Relaxed point defects in HfTi5N5 (C2/m)

Each is one defect in a periodic cell, named by the atoms that it adds and removes. Nearby atoms may have rearranged, and its site needn't be the most stable one. Unless it was free, the lattice is the bulk crystal's, which may come from another functional.

One Hf vacancy (Hf7N40Ti40, net moment 0.9 μB), relaxed in r2SCAN:
87
Lattice="9.5902 0 -0.0013 1.9246 8.6274 -5.728 -1.9246 8.6274 5.728" pbc="T T T"
N 6.716 8.623 -5.722
Ti 4.636 8.605 -4.855
N 9.549 8.609 -4.724
Ti 2.931 10.693 -3.876
N 7.682 6.465 -3.783
N 2.895 8.61 -3.759
Ti 7.708 8.651 -3.801
N 7.693 10.776 -3.79
Ti 2.945 6.541 -3.737
Ti 10.573 8.523 -2.953
Ti 0.967 4.449 -2.876
N 0.978 6.491 -2.893
Ti 5.763 6.469 -2.869
Ti 5.729 10.784 -2.867
N 8.635 8.646 -1.951
N 3.813 10.785 -1.96
N 8.621 12.956 -1.956
Ti 3.754 4.282 -1.915
N 8.63 4.304 -1.947
N 3.839 6.462 -1.948
Ti 8.599 6.505 -1.931
Ti 3.77 8.65 -1.865
Ti 8.524 10.793 -1.921
Ti 3.74 12.934 -1.917
N 6.762 2.118 -0.964
N 1.94 4.298 -0.978
Ti 1.932 6.485 -0.966
N 6.731 6.459 -0.987
N 1.947 8.646 -0.972
N 6.734 10.801 -0.978
N 1.945 12.958 -0.982
Ti 2.013 15.136 -0.955
N 6.76 15.116 -0.973
Ti 1.888 2.08 -0.894
Ti 6.766 4.293 -0.925
Ti 6.745 8.629 -0.939
Ti 1.97 10.797 -0.915
Ti 6.775 12.969 -0.913
Hf 4.794 2.13 -0.001
N 0 2.164 0
N 4.797 4.299 -0.007
Hf 9.585 4.316 0.004
N -0.002 6.492 0.014
Hf 4.788 6.453 0.001
N 4.796 8.624 -0.002
Hf -0.001 8.657 0.011
N -0.001 10.816 0.004
Hf 4.796 10.792 0.001
N 4.792 12.949 0.003
Hf 0.006 12.955 -0.017
Hf 4.8 15.117 -0.008
Ti 7.7 2.085 0.889
Ti 2.82 4.287 0.914
Ti 7.633 6.477 0.886
Ti 2.847 8.635 0.94
Ti 7.622 10.798 0.912
Ti 2.819 12.977 0.914
N 2.828 2.12 0.964
N 7.655 4.301 0.97
N 2.86 6.458 0.982
N 7.65 8.634 0.972
N 2.858 10.802 0.976
N 7.647 12.949 0.977
N 2.839 15.116 0.962
Ti 7.582 15.134 1.011
N 0.955 4.306 1.941
Ti 5.854 4.3 1.905
Ti 1.075 6.487 1.897
N 5.755 6.462 1.941
Ti 5.84 8.629 1.866
Ti 1.068 10.79 1.918
N 0.965 12.949 1.946
Ti 5.84 12.915 1.912
N 0.946 8.634 1.953
N 5.778 10.781 1.961
Ti 8.622 4.351 2.869
Ti 3.824 6.468 2.864
Ti 3.859 10.774 2.865
Ti -0.984 8.604 2.953
N 1.905 6.469 3.782
Ti 6.59 6.527 3.756
Ti 1.867 8.634 3.793
N 6.696 8.591 3.761
N 1.894 10.775 3.788
Ti 6.661 10.676 3.872
N 0.036 8.596 4.729
Ti 4.955 8.605 4.861

One N vacancy (Hf8N39Ti40, net moment 0.2 μB), relaxed in r2SCAN:
87
Lattice="9.5902 0 -0.0013 1.9246 8.6274 -5.728 -1.9246 8.6274 5.728" pbc="T T T"
Ti 4.746 8.653 -4.819
N 9.57 8.639 -4.75
Ti 2.979 6.502 -3.82
N 7.687 6.474 -3.783
N 2.887 8.639 -3.779
Ti 7.778 8.628 -3.811
N 7.673 10.784 -3.778
Ti 3.017 10.784 -3.746
Ti 5.757 6.471 -2.865
Ti 10.554 8.682 -2.877
Ti 5.774 10.784 -2.864
Ti 10.554 12.887 -2.877
N 8.628 4.302 -1.95
Ti 3.737 4.313 -1.919
Ti 8.536 6.439 -1.91
N 3.828 6.467 -1.946
Ti 3.737 8.632 -1.919
N 8.63 8.612 -1.943
N 3.846 10.784 -1.933
Ti 8.54 10.784 -1.898
Ti 3.737 12.936 -1.919
N 8.63 12.956 -1.943
Ti 2.033 2.157 -0.961
N 6.723 2.157 -0.98
N 1.945 4.302 -0.979
N 6.737 6.46 -0.976
N 1.941 8.616 -0.973
N 6.736 10.784 -0.977
N 1.941 12.953 -0.973
N 6.737 15.109 -0.976
Ti 6.769 4.289 -0.91
Ti 1.961 6.448 -0.913
Ti 6.757 8.624 -0.919
Ti 1.948 10.784 -0.898
Ti 6.757 12.945 -0.919
Ti 1.961 15.12 -0.913
Hf 0 0.041 0
Hf 4.795 2.157 -0.001
Hf 0 4.273 0
N 4.795 4.317 -0.001
N 0 6.428 0
Hf 4.795 6.469 -0.001
Hf 0 8.609 0
N 4.795 8.623 -0.001
N 0 10.784 0
Hf 4.795 10.784 -0.001
N 4.795 12.946 -0.001
Hf 0 12.959 0
N 0 15.14 0
Hf 4.795 15.099 -0.001
N 4.795 17.252 -0.001
Ti 2.822 4.289 0.909
Ti 7.629 6.448 0.912
Ti 2.834 8.624 0.918
Ti 7.642 10.784 0.897
Ti 2.834 12.945 0.918
Ti 7.629 15.12 0.912
N 2.867 2.157 0.979
Ti 7.557 2.157 0.959
N 7.646 4.302 0.978
N 2.853 6.46 0.975
N 7.65 8.616 0.972
N 2.855 10.784 0.975
N 7.65 12.953 0.972
N 2.853 15.109 0.975
N 0.962 4.302 1.949
Ti 5.854 4.313 1.917
Ti 1.054 6.439 1.908
N 5.762 6.467 1.945
N 0.96 8.612 1.941
Ti 5.853 8.632 1.917
Ti 1.051 10.784 1.897
N 5.744 10.784 1.932
Ti 5.853 12.936 1.917
N 0.96 12.956 1.941
Ti 3.833 6.471 2.863
Ti -0.964 8.682 2.875
Ti 3.816 10.784 2.862
Ti -0.964 12.887 2.875
Ti 6.573 10.784 3.745
N 1.903 6.474 3.782
Ti 6.612 6.502 3.818
Ti 1.812 8.628 3.809
N 6.703 8.639 3.778
N 1.917 10.784 3.777
N 0.02 8.639 4.749
Ti 4.844 8.653 4.818
